Relaxed point defects in Ca2Nb2O7 (P21)

Each is one defect in a periodic cell, named by the atoms that it adds and removes. Nearby atoms may have rearranged, and its site needn't be the most stable one. Unless it was free, the lattice is the bulk crystal's, which may come from another functional.

Na in place of one Ca atom (Ca15NaNb16O56, charge +1), loosely relaxed in r2SCAN:
88
Lattice="7.6773 -5.4834 -0.0001 7.6773 5.4834 -0.0001 -1.9418 0 13.2896" pbc="T T T"
O 3.096 1.366 0.656
Ca 0.867 -0.045 0.834
O 10.719 1.321 0.774
O 6.443 -4.323 0.933
Ca 8.649 -0.001 0.915
O 6.487 1.172 0.959
O 6.983 -1.615 1.203
O 6.852 3.888 1.239
Ca 4.838 -0.458 1.328
Ca 12.348 -0.401 1.373
O 2.615 -1.346 1.519
O 10.165 -1.441 1.921
Nb 2.847 2.261 2.236
Nb 6.762 -3.1 2.312
Nb 10.513 2.487 2.26
Nb 6.707 2.4 2.358
O 8.647 -3.763 2.523
O 4.809 -2.609 2.569
O 8.632 1.878 2.564
O 4.734 2.816 2.711
O 11.136 0.697 3.513
O 6.264 -4.826 3.641
O 6.204 0.618 3.621
O 3.266 0.793 3.708
O 6.958 -2.169 4.185
O 6.912 3.284 4.246
O 2.687 -2.176 4.253
Ca 4.855 -3.184 4.924
Nb 10.602 -0.223 5.024
Nb 2.879 -0.431 5.119
Nb 6.732 -0.449 5.057
O 8.664 0.07 5.074
Ca 4.811 2.216 5.081
Nb 6.67 5.057 5.098
O 10.2 -2.226 5.262
O 0.952 -0.149 5.254
O 4.813 -0.982 5.44
O 12.441 -0.971 5.43
Na 8.346 -3.356 5.479
Ca 8.613 2.414 5.524
O 10.925 1.14 6.286
O 6.297 -4.441 6.394
O 6.397 1.045 6.378
O 3.338 0.968 6.473
O 10.216 -1.764 6.704
O 2.552 -1.698 6.944
O 7.012 -1.679 6.927
O 7.013 3.787 6.918
Ca 4.84 -0.511 7.738
O 8.647 -3.803 7.776
Ca 12.52 -0.481 7.785
O 8.636 1.722 7.778
O 4.778 2.665 8.082
Nb 6.747 -3.214 8.165
O 4.791 -2.827 8.189
Nb 2.853 2.085 8.191
Nb 6.71 2.245 8.184
Ca 0.921 -0.582 8.295
Ca 8.6 -0.546 8.276
Nb 10.522 2.287 8.254
O 10.756 0.461 8.916
O 6.505 -4.988 9.033
O 6.476 0.485 9.042
O 3.13 0.434 9.057
O 10.087 -2.123 9.508
O 2.351 -2.182 9.733
O 7.242 -2.194 9.666
O 7.205 3.302 9.654
O 8.63 0.056 10.612
O 4.795 -1.008 10.746
O 0.963 0.031 10.652
O 4.786 4.484 10.658
Nb -1.002 -0.407 10.929
Nb 10.587 -0.366 10.935
Nb 2.908 -0.398 11.035
Nb 6.686 -0.393 10.966
Ca 8.654 -3.173 11.738
O 10.856 1.263 11.69
O 3.154 1.253 11.759
Ca 8.669 2.296 11.859
O 6.472 -4.384 12.012
O 6.471 1.11 12.037
O 6.912 3.874 12.346
Ca 4.817 -2.79 12.39
O 7.007 -1.584 12.374
O 10.308 -1.473 12.444
Ca 4.775 2.711 12.412
O 2.684 -1.514 12.533

Na in place of one Ca atom (Ca15NaNb16O56, charge +3), loosely relaxed in r2SCAN:
88
Lattice="7.6773 -5.4834 -0.0001 7.6773 5.4834 -0.0001 -1.9418 0 13.2896" pbc="T T T"
Ca 0.883 -0.004 0.836
O 3.137 1.219 0.795
O 10.699 1.311 0.85
O 6.449 -4.292 0.957
Ca 8.617 0.128 1.041
O 6.509 1.183 1.009
O 7.057 -1.612 1.12
O 10.345 -1.52 1.183
Ca 4.802 -0.442 1.238
O 6.881 3.91 1.239
O 2.574 -1.384 1.493
Ca 12.458 -0.27 1.648
Nb 6.759 -3.026 2.303
Nb 2.907 2.162 2.334
Nb 10.507 2.504 2.305
Nb 6.708 2.451 2.375
O 8.664 -3.668 2.488
O 4.814 -2.601 2.577
O 8.619 1.877 2.635
O 4.752 2.884 2.668
O 3.379 0.637 3.575
O 11.035 0.601 3.563
O 13.86 0.63 3.584
O 6.219 0.656 3.67
O 6.957 -2.204 4.218
O 10.251 -2.172 4.151
O 2.669 -2.227 4.277
O 6.919 3.295 4.276
Ca 4.772 -3.264 4.975
Nb 10.553 -0.464 5.027
Ca 4.77 2.232 5.039
Nb 2.858 -0.453 5.083
Nb 6.66 -0.448 5.088
O 0.947 -0.003 5.074
Nb 6.672 5.088 5.057
O 8.607 -0.073 5.204
Ca 8.631 2.263 5.429
Ca 8.628 -3.14 5.544
O 4.771 -1.02 5.454
O 12.454 -0.995 5.452
O 6.35 -4.427 6.375
O 3.203 1.016 6.361
O 6.323 1.041 6.417
O 10.863 1.039 6.363
O 10.188 -1.753 6.875
O 2.472 -1.675 6.887
O 7.082 3.855 6.896
O 7.01 -1.702 6.954
Ca 4.735 -0.468 7.695
Ca 12.405 -0.389 7.702
O 8.595 -3.761 7.845
O 8.579 1.701 7.79
O 4.75 -2.839 8.086
Nb 10.482 2.303 8.14
Nb 6.711 2.402 8.082
O 4.77 2.731 8.059
Nb 6.7 -3.213 8.232
Ca 8.666 -0.561 8.163
Nb 2.845 2.26 8.228
Ca 0.964 -0.515 8.344
O 3.122 0.486 9.034
O 10.724 0.48 9.044
O 6.392 -4.985 9.076
O 6.297 0.584 9.087
O 2.403 -2.159 9.64
O 7.135 3.329 9.638
O 7.086 -2.152 9.747
O 10.067 -2.156 9.676
O 8.542 -0.09 10.622
Nb 6.601 -0.314 10.683
O 0.941 -0.052 10.672
O 4.839 -1.136 10.882
Nb 10.541 -0.339 10.853
O 4.67 4.473 10.932
Nb -0.995 -0.37 10.97
Nb 2.904 -0.415 11.001
Na 8.786 -3.412 11.716
O 10.678 1.238 11.725
O 3.252 1.172 11.786
O 6.439 -4.352 12.031
Ca 8.614 2.298 11.989
O 6.49 0.897 12.109
O 6.885 3.858 12.347
Ca 4.641 -2.916 12.384
Ca 4.85 2.621 12.443
O 2.634 -1.549 12.488
O 10.011 -1.385 12.704
O 8.553 -1.526 13.03

Na in place of one Ca atom (Ca15NaNb16O56, atomic moments summing to 0.8 μB), loosely relaxed in r2SCAN:
88
Lattice="7.6773 -5.4834 -0.0001 7.6773 5.4834 -0.0001 -1.9418 0 13.2896" pbc="T T T"
O 3.069 1.315 0.738
Ca 0.904 -0.033 0.825
O 10.728 1.282 0.797
O 6.455 -4.321 0.944
Ca 8.606 0.022 0.889
O 6.483 1.163 0.946
O 6.912 3.875 1.248
O 6.968 -1.619 1.259
Ca 4.784 -0.442 1.376
Ca 12.395 -0.414 1.405
O 2.586 -1.42 1.521
O 10.191 -1.472 1.717
Nb 10.502 2.429 2.299
Nb 6.742 -3.117 2.354
Nb 2.831 2.222 2.353
Nb 6.725 2.382 2.355
O 8.631 -3.796 2.534
O 4.79 -2.656 2.61
O 8.63 1.8 2.579
O 4.765 2.78 2.632
O 3.37 0.607 3.597
O 6.22 0.592 3.633
O 11.046 0.61 3.6
O 13.879 0.613 3.63
O 6.957 -2.222 4.235
O 10.264 -2.202 4.218
O 6.925 3.277 4.239
O 2.659 -2.225 4.272
Ca 4.789 -3.255 4.972
Ca 4.807 2.212 5.008
Nb 2.881 -0.452 5.112
Nb 6.711 -0.484 5.092
Nb 10.566 -0.4 5.107
Nb 6.687 5.063 5.109
O 0.955 -0.087 5.19
O 8.632 -0.001 5.176
Na 8.607 -3.211 5.48
O 4.794 -1.022 5.473
O 12.458 -1.026 5.467
Ca 8.618 2.344 5.52
O 6.287 -4.454 6.399
O 3.284 1.023 6.379
O 6.354 1.051 6.382
O 10.915 1.073 6.361
O 2.523 -1.695 6.931
O 7.004 -1.655 6.949
O 10.236 -1.686 6.865
O 7.06 3.789 6.913
O 8.626 -3.77 7.771
Ca 4.806 -0.452 7.762
Ca 12.457 -0.454 7.771
O 8.632 1.714 7.792
O 4.789 2.678 8.125
Nb 6.748 -3.193 8.163
O 4.783 -2.806 8.167
Nb 2.83 2.252 8.166
Nb 6.721 2.274 8.184
Nb 10.524 2.287 8.236
Ca 0.954 -0.536 8.297
Ca 8.644 -0.54 8.283
O 6.478 -4.977 9.036
O 3.099 0.498 9.008
O 10.759 0.493 9.002
O 6.482 0.507 9.06
O 10.059 -2.151 9.641
O 7.221 -2.174 9.673
O 2.364 -2.149 9.71
O 7.208 3.331 9.654
O 8.635 0.068 10.65
O 4.802 -0.983 10.735
O 0.96 0.07 10.657
O 4.78 4.506 10.707
Nb -0.998 -0.369 10.92
Nb 6.693 -0.377 10.956
Nb 2.919 -0.344 10.988
Nb 10.589 -0.341 10.983
O 3.163 1.296 11.738
O 10.845 1.291 11.746
Ca 8.68 -3.15 11.799
Ca 8.683 2.334 11.893
O 6.474 -4.356 12.022
O 6.475 1.125 12.041
O 6.929 3.897 12.332
Ca 4.809 -2.752 12.421
O 6.991 -1.567 12.393
Ca 4.788 2.734 12.411
O 2.686 -1.455 12.509
O 10.324 -1.452 12.506

Na in place of one Ca atom (Ca15NaNb16O56, charge +2, atomic moments summing to 0.9 μB), loosely relaxed in r2SCAN:
88
Lattice="7.6773 -5.4834 -0.0001 7.6773 5.4834 -0.0001 -1.9418 0 13.2896" pbc="T T T"
O 10.751 1.221 0.756
Ca 0.938 -0.031 0.913
Ca 8.633 -0.037 0.871
O 6.436 1.132 0.885
O 3.047 1.198 0.88
O 6.518 -4.337 0.966
O 6.977 -1.613 1.269
O 6.926 3.852 1.257
O 10.269 -1.538 1.427
Ca 4.724 -0.452 1.42
Ca 12.429 -0.437 1.372
O 2.577 -1.535 1.469
Nb 6.725 -3.111 2.339
Nb 10.513 -3.097 2.335
Nb 6.731 2.309 2.276
Nb 10.496 2.326 2.25
O 8.62 1.711 2.532
O 4.775 -2.711 2.614
O 4.792 2.778 2.632
O 8.628 -3.675 2.718
O 6.199 0.568 3.629
O 11.046 0.562 3.603
O 3.32 0.544 3.651
O 13.943 0.569 3.679
O 2.612 -2.298 4.249
O 6.974 3.201 4.229
O 6.868 -2.226 4.279
O 10.387 -2.238 4.295
Ca 4.757 -3.307 4.921
Ca 4.805 2.178 4.925
Nb 2.882 -0.603 5.061
Nb 6.676 -0.45 5.118
Nb 10.577 -0.45 5.108
Nb 6.69 4.885 5.07
Ca 8.626 -3.298 5.208
O 0.949 -0.14 5.244
O 8.626 -0.096 5.168
O 4.767 -1.04 5.522
O 12.486 -1.041 5.521
Ca 8.633 2.238 5.576
O 6.287 -4.385 6.342
O 3.275 1.097 6.327
O 6.346 1.069 6.373
O 10.906 1.05 6.374
O 6.993 3.812 6.942
O 2.581 -1.688 6.952
O 10.256 -1.662 6.999
O 6.993 -1.647 6.994
O 8.618 -3.879 7.55
O 8.624 1.82 7.838
Nb 6.713 -3.349 7.86
Ca 4.807 -0.533 7.854
Ca 12.414 -0.533 7.869
Nb 2.851 2.111 7.866
Na 8.644 -0.401 8.08
Nb 6.716 2.274 8.226
O 4.841 -2.828 8.266
Ca 0.954 -0.608 8.35
Nb 10.527 2.268 8.267
O 4.727 2.64 8.259
O 6.522 -4.916 9.049
O 3.027 0.513 8.995
O 6.49 0.492 9.041
O 10.752 0.491 9.058
O 9.295 -2.363 9.629
O 7.94 -2.324 9.582
O 2.411 -2.144 9.725
O 7.142 3.344 9.682
O 4.826 -0.861 10.669
O 12.417 -0.868 10.673
O 0.947 0.016 10.694
O 8.642 0.235 10.719
Nb -1.015 -0.275 10.964
Nb 2.94 -0.25 10.987
Nb 6.716 -0.141 10.964
Nb 10.575 -0.125 11.041
O 3.122 1.428 11.675
O 10.862 1.433 11.872
Ca 8.689 2.515 11.987
O 6.499 -4.269 12.07
O 6.458 1.258 12.109
Ca 8.689 -3.092 12.192
O 6.952 -1.505 12.23
Ca 4.854 -2.624 12.406
Ca 4.756 2.845 12.373
O 6.865 3.978 12.357
O 2.742 -1.35 12.517
O 10.352 -1.373 12.462

Na in place of one Ca atom (Ca31NaNb32O112, charge -1), relaxed in r2SCAN:
176
Lattice="7.6773 -10.9669 -0.0001 7.6773 10.9669 -0.0001 -1.9418 0 13.2896" pbc="T T T"
O 3.059 -4.183 0.79
O 10.737 -4.187 0.791
O 3.06 1.3 0.787
O 10.735 1.296 0.789
Ca 8.617 -5.472 0.864
O 6.473 -4.309 0.949
Ca 0.942 0.015 0.868
Ca 8.619 0.01 0.878
O 14.153 1.179 0.946
Ca 8.622 5.499 0.878
O 6.48 1.176 0.95
O 6.482 6.663 0.95
O 6.941 -7.074 1.266
O 6.944 -1.598 1.268
O 6.949 3.89 1.271
O 6.944 9.376 1.263
Ca 4.727 -5.877 1.4
Ca 4.729 -0.393 1.389
Ca 12.405 -0.393 1.399
Ca 4.73 5.091 1.386
O 10.249 -6.922 1.535
O 2.571 -1.439 1.533
O 10.248 -1.444 1.543
O 10.246 4.041 1.543
Nb 6.735 -8.574 2.349
Nb 2.824 -3.066 2.306
Nb 10.5 -3.075 2.309
Nb 2.823 2.416 2.305
Nb 10.5 2.41 2.308
Nb 6.735 -3.099 2.353
Nb 6.735 2.389 2.353
Nb 6.735 7.879 2.351
O 8.628 -3.707 2.582
O 4.783 -2.666 2.639
O 12.462 -2.666 2.64
O 0.951 1.778 2.578
O 8.628 1.775 2.589
O 4.785 2.816 2.637
O 12.458 2.815 2.638
O 8.629 7.266 2.587
O 3.37 -4.901 3.591
O 6.201 -4.895 3.639
O 11.054 -4.902 3.603
O 3.375 0.581 3.588
O 6.207 0.587 3.637
O 11.045 0.58 3.601
O 13.879 0.588 3.626
O 6.21 6.074 3.629
O 6.942 -7.717 4.253
O 2.648 -2.251 4.281
O 10.321 -2.25 4.284
O 6.947 -2.234 4.26
O 2.649 3.234 4.277
O 6.948 3.249 4.26
O 10.323 3.233 4.283
O 6.945 8.733 4.259
Ca 4.776 -3.284 4.996
Ca 4.767 2.202 4.997
Ca 12.453 2.202 4.997
Ca 4.769 7.683 4.997
Nb 6.687 -5.941 5.117
O 8.627 -5.543 5.13
Nb 2.897 -0.456 5.07
Nb 6.681 -0.461 5.111
Nb 10.573 -0.465 5.083
Nb 2.891 5.022 5.087
Nb 6.682 5.028 5.099
Nb 10.574 5.023 5.07
Nb 6.681 10.515 5.101
O 0.95 -0.058 5.155
O 8.627 -0.061 5.167
O 8.628 5.42 5.163
O 4.782 -6.524 5.5
Ca 8.639 -3.187 5.548
O 4.789 -1.044 5.501
O 12.468 -1.043 5.5
Ca 0.961 2.309 5.54
Ca 8.639 2.297 5.535
O 4.799 4.442 5.498
Ca 8.639 7.783 5.531
O 6.345 -9.934 6.373
O 3.225 -4.458 6.363
O 10.904 -4.456 6.368
O 6.346 -4.442 6.38
O 3.224 1.018 6.358
O 6.343 1.044 6.38
O 10.904 1.03 6.368
O 6.346 6.523 6.375
O 7.039 -7.195 6.905
O 2.502 -1.711 6.932
O 7.064 -1.698 6.923
O 10.191 -1.709 6.935
O 2.543 3.765 6.924
O 7.071 3.784 6.926
O 10.182 3.773 6.939
O 7.074 9.267 6.918
Ca 4.764 -5.926 7.778
O 8.621 -3.772 7.82
Ca 4.762 -0.434 7.78
Ca 12.452 -0.44 7.779
O 0.945 1.705 7.799
O 8.622 1.699 7.803
Ca 4.772 5.04 7.774
O 8.622 7.188 7.799
O 4.78 -8.287 8.142
O 4.778 -2.794 8.124
O 4.788 2.678 8.146
O 4.789 8.171 8.122
Nb 6.744 -8.642 8.212
Nb 2.841 -3.195 8.23
Nb 6.74 -3.216 8.215
Nb 10.498 -3.225 8.245
Nb 2.813 2.327 8.247
Nb 6.724 2.29 8.206
Nb 10.515 2.284 8.235
Nb 6.721 7.777 8.201
Na 8.626 -6.01 8.287
Ca 0.963 -0.53 8.309
Ca 8.64 -0.546 8.309
Ca 8.639 4.951 8.318
O 6.472 -10.448 9.041
O 3.081 -4.983 9.023
O 3.082 0.509 9.024
O 6.469 0.512 9.045
O 10.762 0.497 9.024
O 6.473 5.996 9.044
O 6.396 -4.942 9.074
O 3.159 6.01 9.056
O 7.178 -7.649 9.71
O 2.363 -2.151 9.706
O 10.04 -2.152 9.714
O 7.205 -2.143 9.676
O 7.208 3.333 9.675
O 10.039 3.327 9.711
O 7.204 8.823 9.67
O 2.386 3.31 9.759
O 4.776 -6.443 10.73
O 8.629 -5.383 10.688
O 4.785 -0.958 10.715
O 12.457 -0.957 10.714
O 0.951 0.082 10.667
O 8.628 0.081 10.668
O 4.79 4.524 10.732
O 8.628 5.558 10.669
Nb 6.701 -5.826 10.936
Nb -1.003 -0.336 10.944
Nb 2.917 -5.809 11.004
Nb 2.912 -0.315 10.994
Nb 6.677 -0.348 10.953
Nb 10.586 -0.325 11.002
Nb 6.672 5.135 10.955
Nb 2.894 5.165 10.988
O 3.158 -4.176 11.771
O 3.164 1.302 11.783
O 10.841 1.305 11.766
O 3.161 6.786 11.779
Ca 1.003 -3.13 11.902
Ca 8.682 -3.14 11.904
Ca 1.006 2.368 11.905
Ca 8.683 2.355 11.906
O 6.466 -9.812 12.04
O 6.466 -4.332 12.039
O 6.467 1.152 12.04
O 6.471 6.637 12.043
O 6.931 9.411 12.346
Ca 4.798 -8.202 12.42
O 6.928 -7.038 12.358
Ca 4.794 -2.731 12.421
O 6.934 -1.56 12.358
Ca 4.79 2.766 12.423
O 6.938 3.924 12.361
Ca 4.793 8.238 12.42
O 2.675 -1.44 12.509
O 10.352 -1.439 12.52
O 2.683 4.046 12.519
O 10.349 4.042 12.523

Mo in place of one Nb atom (Ca16MoNb15O56, charge -1, atomic moments summing to 1.8 μB), loosely relaxed in r2SCAN:
88
Lattice="7.6773 -5.4834 -0.0001 7.6773 5.4834 -0.0001 -1.9418 0 13.2896" pbc="T T T"
Ca 8.616 -0.001 0.844
O 3.069 1.28 0.791
O 10.739 1.281 0.78
O 6.467 -4.331 0.948
Ca 0.942 -0.01 0.852
O 6.47 1.158 0.949
O 6.95 -1.614 1.244
O 6.947 3.866 1.255
Ca 4.725 -0.417 1.389
Ca 12.401 -0.423 1.371
O 2.563 -1.464 1.535
O 10.239 -1.459 1.527
Nb 6.736 -3.109 2.341
Nb 10.501 -3.084 2.308
Nb 10.501 2.389 2.303
Nb 6.731 2.369 2.352
O 8.627 -3.724 2.567
O 4.786 -2.665 2.627
O 8.629 1.758 2.568
O 4.781 2.828 2.633
O 3.373 0.589 3.594
O 6.201 0.604 3.645
O 11.056 0.58 3.601
O 13.891 0.611 3.655
O 6.958 -2.224 4.233
O 6.958 3.266 4.244
O 2.651 -2.254 4.275
O 10.317 -2.248 4.276
Ca 4.776 -3.281 4.982
Ca 4.777 2.2 4.998
Nb 2.895 -0.461 5.074
Nb 6.692 -0.467 5.119
Nb 10.571 -0.463 5.093
O 0.962 -0.054 5.137
O 8.631 -0.038 5.146
Nb 6.685 5.029 5.123
Ca 8.633 -3.189 5.549
O 4.783 -1.04 5.481
O 12.474 -1.03 5.504
Ca 8.643 2.308 5.54
O 6.383 -4.404 6.392
O 3.227 1.034 6.361
O 10.902 1.044 6.362
O 6.344 1.053 6.372
O 2.502 -1.698 6.927
O 7.035 -1.686 6.874
O 10.197 -1.688 6.916
O 7.08 3.813 6.909
O 8.662 -3.755 7.831
Ca 4.801 -0.497 7.784
Ca 12.445 -0.421 7.803
O 8.604 1.699 7.797
Mo 6.723 -3.212 8.133
O 4.794 2.71 8.106
O 4.748 -2.83 8.206
Nb 2.832 2.269 8.229
Nb 6.731 2.287 8.193
Nb 10.546 2.295 8.233
Ca 8.624 -0.563 8.296
Ca 0.967 -0.521 8.315
O 6.474 -4.949 9.041
O 3.127 0.491 9.021
O 6.447 0.531 9.043
O 10.726 0.479 9.015
O 7.146 -2.108 9.591
O 10.06 -2.156 9.707
O 2.333 -2.134 9.714
O 7.196 3.355 9.653
O 4.772 -0.987 10.738
O 0.957 0.096 10.676
O 8.625 0.068 10.656
O 4.777 4.516 10.699
Nb 6.687 -0.416 10.917
Nb -1.006 -0.331 10.91
Nb 2.907 -0.355 10.995
Nb 10.583 -0.339 10.977
O 3.176 1.28 11.762
O 10.833 1.291 11.755
Ca 8.708 -3.167 11.91
Ca 8.663 2.335 11.879
O 6.463 -4.341 12.037
O 6.458 1.103 12.013
O 6.954 -1.607 12.336
O 6.93 3.92 12.32
Ca 4.789 -2.749 12.408
Ca 4.811 2.735 12.4
O 2.663 -1.463 12.52
O 10.353 -1.46 12.503

Mo in place of one Nb atom (Ca16MoNb15O56, atomic moments summing to 0.9 μB), relaxed in r2SCAN:
88
Lattice="7.6773 -5.4834 -0.0001 7.6773 5.4834 -0.0001 -1.9418 0 13.2896" pbc="T T T"
O 3.049 1.313 0.8
O 10.734 1.292 0.8
O 6.477 -4.312 0.943
Ca 0.937 0.034 0.864
Ca 8.622 0.004 0.887
O 6.499 1.176 0.941
O 6.919 -1.598 1.277
O 6.958 3.888 1.252
Ca 4.734 -0.365 1.365
Ca 12.426 -0.407 1.351
O 2.571 -1.426 1.498
O 10.261 -1.429 1.556
Nb 10.499 -3.055 2.333
Nb 6.743 2.393 2.345
Nb 10.492 2.449 2.287
Nb 6.728 -3.104 2.358
O 8.617 -3.703 2.593
O 4.757 -2.717 2.647
O 8.64 1.773 2.604
O 4.801 2.805 2.621
O 3.374 0.578 3.59
O 6.233 0.59 3.631
O 13.848 0.567 3.627
O 10.981 0.488 3.673
O 2.654 -2.263 4.27
O 6.9 -2.264 4.259
O 10.344 -2.249 4.282
O 6.955 3.245 4.255
Ca 4.77 -3.286 5.015
Ca 4.78 2.201 4.987
Nb 2.896 -0.463 5.069
Nb 6.705 -0.463 5.098
Mo 10.594 -0.475 5.096
O 8.645 -0.15 5.147
O 0.948 -0.051 5.142
Nb 6.68 5.018 5.1
Ca 8.641 -3.162 5.499
O 4.79 -1.04 5.493
O 12.458 -1.035 5.491
Ca 8.654 2.243 5.497
O 6.352 -4.439 6.379
O 3.228 1.025 6.355
O 6.354 1.041 6.373
O 10.876 1.018 6.375
O 2.505 -1.715 6.912
O 7.07 -1.696 6.917
O 10.208 -1.688 6.9
O 7.06 3.787 6.908
O 8.63 -3.771 7.779
Ca 4.776 -0.443 7.765
Ca 12.449 -0.444 7.767
O 8.614 1.704 7.797
O 4.787 -2.801 8.115
O 4.783 2.683 8.116
Nb 6.729 -3.2 8.186
Nb 2.841 2.281 8.207
Nb 6.729 2.283 8.188
Nb 10.516 2.274 8.203
Ca 0.964 -0.539 8.29
Ca 8.643 -0.54 8.298
O 6.476 -4.972 9.031
O 3.091 0.507 9.01
O 6.466 0.513 9.039
O 10.763 0.499 9.015
O 2.368 -2.155 9.68
O 7.206 -2.153 9.659
O 10.047 -2.153 9.679
O 7.201 3.338 9.654
O 4.784 -0.968 10.705
O 0.953 0.074 10.65
O 8.629 0.066 10.654
O 4.785 4.519 10.698
Nb -0.998 -0.355 10.94
Nb 6.678 -0.363 10.948
Nb 2.909 -0.337 10.986
Nb 10.589 -0.334 10.985
O 3.162 1.288 11.765
O 10.836 1.291 11.765
Ca 8.68 -3.145 11.92
Ca 8.679 2.337 11.904
O 6.468 -4.337 12.025
O 6.478 1.14 12.033
O 6.935 3.916 12.34
Ca 4.787 -2.736 12.427
O 6.93 -1.57 12.358
Ca 4.801 2.743 12.412
O 2.672 -1.451 12.502
O 10.357 -1.457 12.498

Mo in place of one Nb atom (Ca16MoNb15O56, charge -3, atomic moments summing to 1.8 μB), loosely relaxed in r2SCAN:
88
Lattice="7.6773 -5.4834 -0.0001 7.6773 5.4834 -0.0001 -1.9418 0 13.2896" pbc="T T T"
Ca 8.605 -0.001 0.81
O 3.061 1.271 0.783
O 10.775 1.273 0.783
O 6.459 -4.347 0.944
Ca 0.937 -0.04 0.852
O 6.458 1.127 0.95
O 6.951 -1.633 1.247
O 6.943 3.844 1.263
Ca 4.732 -0.423 1.429
Ca 12.406 -0.443 1.381
O 10.223 -1.454 1.538
O 2.561 -1.466 1.564
Nb 10.496 -3.086 2.305
Nb 10.503 2.375 2.321
Nb 6.734 -3.131 2.352
Nb 6.734 2.342 2.381
O 8.637 1.731 2.525
O 8.624 -3.753 2.552
O 4.799 -2.649 2.624
O 4.76 2.828 2.602
O 3.377 0.6 3.587
O 6.183 0.604 3.647
O 11.067 0.578 3.596
O 13.877 0.632 3.645
O 6.988 -2.208 4.219
O 6.948 3.224 4.221
O 2.672 -2.284 4.273
O 10.275 -2.251 4.26
Ca 4.78 -3.276 4.971
Ca 4.777 2.198 4.971
Nb 2.897 -0.456 5.073
Nb 10.578 -0.47 5.098
O 0.972 -0.094 5.077
O 8.634 0.022 5.117
Nb 6.693 5.029 5.122
Nb 6.716 -0.464 5.158
Ca 8.624 -3.228 5.54
O 4.798 -1.038 5.5
O 12.449 -1.037 5.492
Ca 8.641 2.341 5.543
O 6.386 -4.39 6.388
O 3.218 1.08 6.373
O 6.334 1.112 6.373
O 10.897 1.069 6.361
O 2.489 -1.669 6.931
O 10.174 -1.665 6.892
O 7.06 -1.573 6.863
O 7.086 3.853 6.903
Ca 4.82 -0.5 7.788
Ca 12.465 -0.384 7.783
O 8.596 1.697 7.791
O 8.65 -3.718 7.857
Mo 6.707 -3.216 8.064
O 4.794 2.772 8.101
O 4.741 -2.826 8.179
Nb 2.841 2.261 8.191
Nb 6.716 2.297 8.189
Nb 10.541 2.299 8.219
Ca 8.636 -0.569 8.313
Ca 0.954 -0.506 8.34
O 3.136 0.501 9.022
O 10.744 0.491 9.016
O 6.464 -4.973 9.09
O 6.383 0.607 9.083
O 7.134 -2.004 9.616
O 2.338 -2.117 9.711
O 10.079 -2.131 9.688
O 7.224 3.371 9.651
O 0.962 0.105 10.696
O 8.64 0.088 10.663
O 4.78 4.482 10.739
O 4.761 -1.009 10.772
Nb 6.716 -0.515 10.891
Nb -1.013 -0.337 10.907
Nb 2.906 -0.372 11.009
Nb 10.584 -0.369 10.977
O 10.851 1.275 11.738
O 3.179 1.278 11.752
Ca 8.698 -3.194 11.907
Ca 8.63 2.287 11.869
O 6.484 1.071 12.004
O 6.458 -4.355 12.056
O 6.948 3.901 12.331
Ca 4.782 -2.766 12.432
O 6.956 -1.631 12.385
Ca 4.854 2.681 12.417
O 2.653 -1.467 12.539
O 10.327 -1.471 12.51

Mo in place of one Nb atom (Ca16MoNb15O56, charge -2, atomic moments summing to 2.8 μB), loosely relaxed in r2SCAN:
88
Lattice="7.6773 -5.4834 -0.0001 7.6773 5.4834 -0.0001 -1.9418 0 13.2896" pbc="T T T"
Ca 0.937 -0.033 0.845
Ca 8.612 -0.008 0.812
O 3.071 1.279 0.786
O 10.755 1.279 0.778
O 6.468 1.138 0.947
O 6.464 -4.341 0.953
O 6.942 -1.624 1.253
O 6.945 3.844 1.26
Ca 4.728 -0.428 1.408
Ca 12.413 -0.441 1.374
O 10.237 -1.454 1.539
O 2.561 -1.466 1.552
Nb 10.5 -3.086 2.302
Nb 10.505 2.376 2.301
Nb 6.735 -3.121 2.354
Nb 6.73 2.341 2.363
O 8.629 -3.734 2.561
O 4.785 -2.657 2.631
O 8.635 1.746 2.554
O 4.775 2.826 2.624
O 3.37 0.591 3.592
O 11.065 0.587 3.599
O 6.194 0.619 3.654
O 13.881 0.627 3.652
O 6.97 -2.208 4.222
O 6.965 3.268 4.23
O 2.652 -2.254 4.278
O 10.308 -2.243 4.27
Ca 4.779 -3.277 4.978
Ca 4.778 2.2 4.984
Nb 2.898 -0.461 5.078
Nb 10.574 -0.46 5.095
O 0.967 -0.047 5.124
O 8.642 -0.003 5.116
Nb 6.687 5.033 5.131
Nb 6.712 -0.462 5.159
Ca 8.631 -3.184 5.541
O 4.784 -1.033 5.485
O 12.468 -1.032 5.495
Ca 8.635 2.325 5.545
O 6.38 -4.409 6.382
O 3.23 1.046 6.359
O 6.341 1.105 6.369
O 10.905 1.053 6.359
O 2.491 -1.685 6.927
O 10.183 -1.677 6.904
O 7.051 -1.581 6.86
O 7.083 3.838 6.904
O 8.655 -3.741 7.819
Ca 4.81 -0.498 7.793
Ca 12.462 -0.404 7.802
O 8.601 1.697 7.795
Mo 6.708 -3.218 8.071
O 4.785 2.739 8.096
O 4.746 -2.83 8.18
Nb 2.833 2.27 8.217
Nb 6.722 2.288 8.192
Nb 10.541 2.294 8.228
Ca 8.625 -0.566 8.316
Ca 0.954 -0.51 8.33
O 3.126 0.497 9.021
O 10.739 0.483 9.02
O 6.467 -4.975 9.083
O 6.4 0.585 9.069
O 7.162 -2.034 9.611
O 10.065 -2.156 9.701
O 2.335 -2.133 9.713
O 7.211 3.361 9.651
O 4.763 -1.014 10.747
O 0.961 0.093 10.69
O 8.639 0.074 10.664
O 4.774 4.491 10.721
Nb 6.707 -0.507 10.892
Nb -1.015 -0.329 10.907
Nb 2.906 -0.366 11.005
Nb 10.584 -0.349 10.986
O 3.18 1.276 11.758
O 10.839 1.284 11.759
Ca 8.695 -3.179 11.888
Ca 8.629 2.306 11.854
O 6.476 1.065 11.993
O 6.459 -4.35 12.054
O 6.936 3.902 12.326
Ca 4.784 -2.76 12.428
O 6.946 -1.628 12.383
Ca 4.846 2.698 12.397
O 2.656 -1.467 12.532
O 10.341 -1.47 12.51
